Relaxed structures from a DFT study of P at the Σ3 (112)[1-10] symmetric tilt grain boundary in fcc Cu

They can include metastable forms and reference structures, such as a clean host or a free molecule. Learned potentials proposed many of the starting structures, and made any amorphous part.

A slab (232 Cu and 1 P atoms), relaxed in r2SCAN with the first 20 atoms held:
233
Lattice="5.0567 6.1932 0 -5.0567 6.1932 0 0 0 54.39" pbc="T T F"
Cu -2.526 3.67 26.237
Cu 0.003 3.67 26.237
Cu 2.531 3.67 26.237
Cu 0.003 9.863 26.237
Cu -3.79 5.796 26.675
Cu -1.262 5.796 26.675
Cu 1.267 5.796 26.675
Cu 3.795 5.796 26.675
Cu -1.262 1.969 27.656
Cu 1.267 1.969 27.656
Cu -1.262 8.162 27.656
Cu 1.267 8.162 27.656
Cu 0.003 0.103 28.703
Cu -1.262 4.193 28.675
Cu 1.267 4.193 28.675
Cu -2.526 6.297 28.703
Cu 0.003 6.297 28.703
Cu 2.531 6.297 28.703
Cu -1.262 10.386 28.675
Cu 1.267 10.386 28.675
P -2.543 8.042 5.942
Cu 1.231 3.699 6.393
Cu -1.259 9.892 6.393
Cu -1.292 3.783 6.463
Cu 1.265 9.977 6.464
Cu -2.542 5.881 6.941
Cu 0.029 5.759 7.084
Cu 2.515 5.765 7.077
Cu -0.056 11.951 7.085
Cu -1.307 1.647 7.765
Cu 1.174 1.63 7.797
Cu -1.201 7.824 7.797
Cu 1.28 7.84 7.766
Cu -2.542 3.74 8.536
Cu -0.019 3.715 8.545
Cu -0.007 9.909 8.545
Cu 2.516 3.709 8.559
Cu -3.796 5.796 9.257
Cu -1.285 5.796 9.258
Cu 1.249 5.8 9.252
Cu 3.783 5.801 9.251
Cu -0.017 1.663 9.986
Cu -2.54 7.854 9.992
Cu -0.006 7.857 9.985
Cu 2.517 7.871 9.992
Cu -1.276 3.736 10.723
Cu 1.25 3.731 10.718
Cu -1.272 9.924 10.718
Cu 1.255 9.929 10.723
Cu -0.007 5.799 11.45
Cu 2.518 5.801 11.436
Cu -2.538 5.797 11.457
Cu -0.012 11.992 11.45
Cu -1.274 1.669 12.184
Cu 1.254 1.67 12.181
Cu -1.273 7.862 12.181
Cu 1.256 7.862 12.182
Cu -2.537 3.732 12.913
Cu -0.007 3.733 12.909
Cu 2.52 3.736 12.911
Cu -0.01 9.925 12.909
Cu -3.802 5.796 13.642
Cu -1.27 5.796 13.642
Cu 1.26 5.796 13.64
Cu 3.782 5.795 13.639
Cu -0.007 1.666 14.371
Cu -2.535 7.861 14.37
Cu -0.007 7.86 14.37
Cu 2.521 7.856 14.373
Cu -1.27 3.728 15.1
Cu 1.256 3.729 15.103
Cu -1.27 9.922 15.103
Cu 1.258 9.921 15.1
Cu -2.534 5.791 15.831
Cu -0.004 5.793 15.83
Cu 2.523 5.789 15.834
Cu -0.007 11.985 15.831
Cu -1.269 1.662 16.56
Cu 1.259 1.662 16.558
Cu -1.269 7.855 16.559
Cu 1.259 7.855 16.56
Cu -2.533 3.725 17.294
Cu -0.006 3.726 17.297
Cu 2.524 3.723 17.296
Cu -0.003 9.919 17.297
Cu -3.797 5.787 18.021
Cu -1.267 5.786 18.021
Cu 1.261 5.786 18.022
Cu 3.789 5.787 18.022
Cu -0.003 1.66 18.746
Cu -2.531 7.851 18.746
Cu -0.002 7.852 18.745
Cu 2.526 7.852 18.745
Cu -1.267 3.721 19.495
Cu 1.262 3.722 19.494
Cu -1.266 9.915 19.494
Cu 1.263 9.915 19.495
Cu -2.53 5.782 20.207
Cu -0.001 5.783 20.209
Cu 2.527 5.783 20.21
Cu -0.002 11.976 20.21
Cu -1.265 1.656 20.929
Cu 1.263 1.656 20.928
Cu -1.265 7.849 20.928
Cu 1.264 7.849 20.929
Cu -2.529 3.717 21.705
Cu 0 3.717 21.702
Cu 2.528 3.717 21.702
Cu 0 9.91 21.702
Cu -3.791 5.774 22.39
Cu -1.264 5.774 22.39
Cu 1.265 5.774 22.392
Cu 3.793 5.774 22.392
Cu 0.002 1.652 23.103
Cu -2.527 7.846 23.104
Cu 0.001 7.846 23.104
Cu 2.53 7.845 23.104
Cu -1.262 3.711 23.931
Cu 1.266 3.712 23.93
Cu -1.262 9.905 23.931
Cu 1.266 9.905 23.932
Cu -2.526 5.763 24.555
Cu 0.002 5.763 24.555
Cu 2.531 5.763 24.556
Cu 0.003 11.957 24.555
Cu -1.261 1.648 25.265
Cu 1.268 1.649 25.266
Cu -1.26 7.842 25.266
Cu 1.268 7.841 25.266
Cu 0.004 2.363 29.82
Cu -2.525 8.556 29.82
Cu 0.004 8.557 29.82
Cu 2.532 8.556 29.82
Cu -3.789 6.605 30.742
Cu -1.26 6.605 30.742
Cu 1.268 6.605 30.742
Cu 3.797 6.605 30.742
Cu -2.523 4.521 31.043
Cu 0.005 4.521 31.043
Cu 2.534 4.521 31.043
Cu 0.005 10.714 31.044
Cu -1.259 2.551 32.007
Cu 1.269 2.551 32.007
Cu -1.259 8.744 32.007
Cu 1.269 8.744 32.007
Cu 0.004 0.494 32.82
Cu -2.525 6.688 32.821
Cu 0.004 6.688 32.82
Cu 2.532 6.688 32.82
Cu -1.261 4.624 33.361
Cu 1.267 4.624 33.36
Cu -1.262 10.818 33.36
Cu 1.267 10.818 33.361
Cu 0.003 2.587 34.195
Cu -2.526 8.78 34.195
Cu 0.003 8.78 34.195
Cu 2.531 8.78 34.195
Cu -3.791 6.709 34.952
Cu -1.262 6.708 34.952
Cu 1.266 6.708 34.952
Cu 3.794 6.708 34.952
Cu -2.528 4.648 35.605
Cu 0.001 4.648 35.605
Cu 2.529 4.648 35.605
Cu 0 10.841 35.605
Cu -1.264 2.592 36.382
Cu 1.264 2.592 36.382
Cu -1.264 8.786 36.382
Cu 1.264 8.786 36.382
Cu -0.002 0.524 37.119
Cu -2.53 6.718 37.119
Cu -0.001 6.717 37.119
Cu 2.527 6.717 37.119
Cu -3.795 4.657 37.818
Cu -1.267 4.657 37.818
Cu 1.262 4.657 37.818
Cu 3.79 4.657 37.818
Cu -0.002 2.596 38.568
Cu -2.531 8.789 38.568
Cu -0.002 8.789 38.568
Cu 2.526 8.789 38.568
Cu -3.796 6.724 39.301
Cu -1.267 6.724 39.301
Cu 1.261 6.724 39.301
Cu 3.789 6.724 39.301
Cu -2.533 4.662 40.018
Cu -0.005 4.662 40.019
Cu 2.524 4.662 40.018
Cu -0.005 10.855 40.019
Cu -1.27 2.6 40.754
Cu 1.259 2.6 40.754
Cu -1.27 8.794 40.754
Cu 1.259 8.794 40.754
Cu -0.006 0.534 41.486
Cu -2.535 6.728 41.486
Cu -0.006 6.728 41.486
Cu 2.522 6.728 41.486
Cu -3.799 4.665 42.216
Cu -1.271 4.665 42.216
Cu 1.258 4.665 42.216
Cu 3.786 4.665 42.216
Cu -0.007 2.603 42.944
Cu -2.535 8.796 42.944
Cu -0.007 8.796 42.944
Cu 2.522 8.796 42.944
Cu -3.801 6.731 43.674
Cu -1.272 6.731 43.674
Cu 1.256 6.731 43.674
Cu 3.785 6.731 43.674
Cu -2.538 4.662 44.412
Cu -0.009 4.662 44.412
Cu 2.519 4.662 44.412
Cu -0.009 10.856 44.412
Cu -1.274 2.606 45.131
Cu 1.254 2.606 45.131
Cu -1.274 8.799 45.131
Cu 1.254 8.799 45.131
Cu -0.01 0.506 45.844
Cu -2.539 6.699 45.844
Cu -0.01 6.699 45.844
Cu 2.518 6.699 45.844
Cu -1.275 4.648 46.644
Cu 1.254 4.648 46.644
Cu 3.782 4.648 46.644
Cu 1.254 10.841 46.644
Cu -0.01 2.604 47.299
Cu -2.538 8.797 47.299
Cu -0.01 8.797 47.299
Cu 2.519 8.797 47.299
Cu -3.802 6.771 47.928
Cu -1.274 6.771 47.928
Cu 1.254 6.771 47.928
Cu 3.783 6.771 47.928

A slab (231 Cu and 1 P atoms), relaxed in r2SCAN with the first 20 atoms held:
232
Lattice="5.0567 6.1932 0 -5.0567 6.1932 0 0 0 54.39" pbc="T T F"
Cu -2.526 3.67 26.237
Cu 0.003 3.67 26.237
Cu 2.531 3.67 26.237
Cu 0.003 9.863 26.237
Cu -3.79 5.796 26.675
Cu -1.262 5.796 26.675
Cu 1.267 5.796 26.675
Cu 3.795 5.796 26.675
Cu -1.262 1.969 27.656
Cu 1.267 1.969 27.656
Cu -1.262 8.162 27.656
Cu 1.267 8.162 27.656
Cu 0.003 0.103 28.703
Cu -1.262 4.193 28.675
Cu 1.267 4.193 28.675
Cu -2.526 6.297 28.703
Cu 0.003 6.297 28.703
Cu 2.531 6.297 28.703
Cu -1.262 10.386 28.675
Cu 1.267 10.386 28.675
Cu -1.266 3.802 6.475
Cu 1.274 3.864 6.51
Cu 1.246 9.996 6.476
Cu -1.294 10.058 6.511
Cu -2.539 5.826 7.092
Cu -0.023 5.844 7.082
P 2.518 5.844 7.092
Cu 0.003 12.039 7.079
Cu -1.291 1.653 7.703
Cu 1.256 1.687 7.745
Cu 1.271 7.845 7.705
Cu -1.278 7.88 7.746
Cu -2.538 3.706 8.555
Cu -0.033 3.685 8.562
Cu 2.518 3.704 8.604
Cu 0.012 9.878 8.563
Cu 1.267 5.789 9.245
Cu 3.77 5.791 9.242
Cu -3.806 5.81 9.254
Cu -1.27 5.81 9.254
Cu -0.017 1.657 9.973
Cu -2.538 7.863 9.992
Cu -0.001 7.85 9.974
Cu 2.519 7.873 9.988
Cu -1.274 3.742 10.729
Cu 1.244 3.727 10.741
Cu -1.262 9.921 10.74
Cu 1.258 9.935 10.729
Cu -2.536 5.806 11.444
Cu 0 5.801 11.435
Cu -0.016 11.994 11.434
Cu 2.521 5.799 11.451
Cu -1.271 1.669 12.174
Cu 1.254 1.665 12.182
Cu -1.269 7.859 12.183
Cu 1.256 7.863 12.174
Cu -2.535 3.735 12.912
Cu -0.01 3.73 12.919
Cu 2.522 3.731 12.917
Cu -0.004 9.923 12.918
Cu -3.801 5.793 13.634
Cu -1.266 5.793 13.634
Cu 1.257 5.794 13.642
Cu 3.789 5.794 13.641
Cu -0.007 1.662 14.37
Cu -2.533 7.854 14.371
Cu -0.003 7.855 14.37
Cu 2.523 7.856 14.361
Cu -1.27 3.726 15.104
Cu 1.26 3.726 15.104
Cu -1.268 9.919 15.103
Cu 1.262 9.919 15.104
Cu -2.532 5.788 15.826
Cu -0.004 5.788 15.833
Cu 2.525 5.791 15.831
Cu -0.003 11.982 15.833
Cu -1.27 1.66 16.558
Cu 1.259 1.66 16.558
Cu -1.267 7.853 16.558
Cu 1.263 7.852 16.557
Cu -2.531 3.722 17.299
Cu -0.003 3.723 17.297
Cu 2.526 3.723 17.295
Cu -0.002 9.915 17.296
Cu -3.792 5.784 18.02
Cu -1.268 5.785 18.021
Cu 1.262 5.784 18.022
Cu 3.791 5.783 18.022
Cu -0.002 1.656 18.743
Cu -2.529 7.849 18.743
Cu 0 7.849 18.744
Cu 2.527 7.848 18.746
Cu -1.264 3.719 19.495
Cu 1.264 3.719 19.494
Cu -1.265 9.912 19.494
Cu 1.263 9.912 19.496
Cu -2.528 5.78 20.211
Cu 0 5.78 20.208
Cu 2.529 5.78 20.209
Cu 0.001 11.974 20.209
Cu -1.264 1.654 20.928
Cu 1.264 1.654 20.927
Cu -1.263 7.847 20.926
Cu 1.265 7.847 20.928
Cu -2.527 3.715 21.702
Cu 0.002 3.716 21.703
Cu 2.53 3.716 21.703
Cu 0.001 9.909 21.703
Cu -3.791 5.773 22.392
Cu -1.262 5.773 22.391
Cu 1.266 5.774 22.39
Cu 3.795 5.773 22.391
Cu 0.002 1.651 23.104
Cu -2.526 7.844 23.101
Cu 0.002 7.844 23.104
Cu 2.531 7.844 23.104
Cu -1.262 3.71 23.93
Cu 1.267 3.71 23.931
Cu -1.261 9.903 23.931
Cu 1.267 9.903 23.93
Cu -2.525 5.762 24.555
Cu 0.003 5.762 24.555
Cu 2.532 5.762 24.554
Cu 0.003 11.955 24.555
Cu -1.26 1.648 25.266
Cu 1.269 1.648 25.265
Cu -1.26 7.841 25.265
Cu 1.268 7.841 25.266
Cu 0.004 2.363 29.82
Cu -2.524 8.556 29.82
Cu 0.004 8.556 29.82
Cu 2.533 8.556 29.82
Cu -3.788 6.604 30.742
Cu -1.26 6.604 30.742
Cu 1.269 6.604 30.742
Cu 3.797 6.604 30.742
Cu -2.523 4.52 31.043
Cu 0.006 4.52 31.044
Cu 2.534 4.52 31.044
Cu 0.006 10.713 31.044
Cu -1.259 2.549 32.007
Cu 1.27 2.549 32.007
Cu -1.259 8.743 32.007
Cu 1.27 8.742 32.007
Cu 0.005 0.493 32.82
Cu -2.524 6.686 32.82
Cu 0.004 6.686 32.82
Cu 2.533 6.686 32.82
Cu -1.261 4.622 33.361
Cu 1.268 4.623 33.361
Cu -1.261 10.816 33.361
Cu 1.268 10.816 33.361
Cu 0.004 2.585 34.195
Cu -2.525 8.778 34.195
Cu 0.003 8.778 34.195
Cu 2.532 8.778 34.195
Cu -3.79 6.707 34.951
Cu -1.262 6.706 34.952
Cu 1.267 6.706 34.952
Cu 3.795 6.706 34.952
Cu -2.527 4.645 35.605
Cu 0.001 4.646 35.605
Cu 2.53 4.646 35.606
Cu 0.002 10.839 35.605
Cu -1.263 2.59 36.382
Cu 1.265 2.59 36.382
Cu -1.263 8.783 36.382
Cu 1.265 8.784 36.382
Cu 0 0.522 37.119
Cu -2.529 6.715 37.119
Cu 0 6.715 37.119
Cu 2.528 6.715 37.119
Cu -3.794 4.654 37.818
Cu -1.265 4.654 37.818
Cu 1.263 4.654 37.818
Cu 3.792 4.654 37.818
Cu -0.001 2.594 38.568
Cu -2.529 8.787 38.568
Cu -0.001 8.787 38.568
Cu 2.528 8.787 38.568
Cu -3.794 6.722 39.301
Cu -1.266 6.722 39.301
Cu 1.263 6.722 39.301
Cu 3.791 6.722 39.301
Cu -2.531 4.659 40.018
Cu -0.003 4.659 40.018
Cu 2.525 4.659 40.018
Cu -0.003 10.852 40.018
Cu -1.268 2.598 40.754
Cu 1.261 2.598 40.754
Cu -1.268 8.791 40.754
Cu 1.261 8.791 40.754
Cu -0.004 0.532 41.486
Cu -2.533 6.725 41.486
Cu -0.004 6.725 41.486
Cu 2.524 6.725 41.486
Cu -3.797 4.663 42.216
Cu -1.269 4.663 42.216
Cu 1.26 4.663 42.216
Cu 3.788 4.663 42.216
Cu -0.005 2.601 42.943
Cu -2.533 8.794 42.943
Cu -0.005 8.794 42.943
Cu 2.524 8.794 42.943
Cu -3.798 6.729 43.674
Cu -1.27 6.729 43.674
Cu 1.258 6.729 43.674
Cu 3.787 6.729 43.674
Cu -2.535 4.66 44.411
Cu -0.007 4.66 44.411
Cu 2.521 4.66 44.411
Cu -0.007 10.854 44.411
Cu -1.272 2.604 45.13
Cu 1.256 2.604 45.13
Cu -1.272 8.797 45.13
Cu 1.256 8.797 45.13
Cu -0.008 0.504 45.843
Cu -2.536 6.697 45.843
Cu -0.008 6.697 45.843
Cu 2.52 6.697 45.843
Cu -1.272 4.646 46.643
Cu 1.256 4.646 46.642
Cu 3.784 4.646 46.642
Cu 1.256 10.839 46.642
Cu -0.007 2.603 47.297
Cu -2.536 8.796 47.297
Cu -0.008 8.796 47.297
Cu 2.521 8.796 47.297
Cu -3.8 6.77 47.926
Cu -1.271 6.77 47.926
Cu 1.257 6.77 47.926
Cu 3.785 6.77 47.926
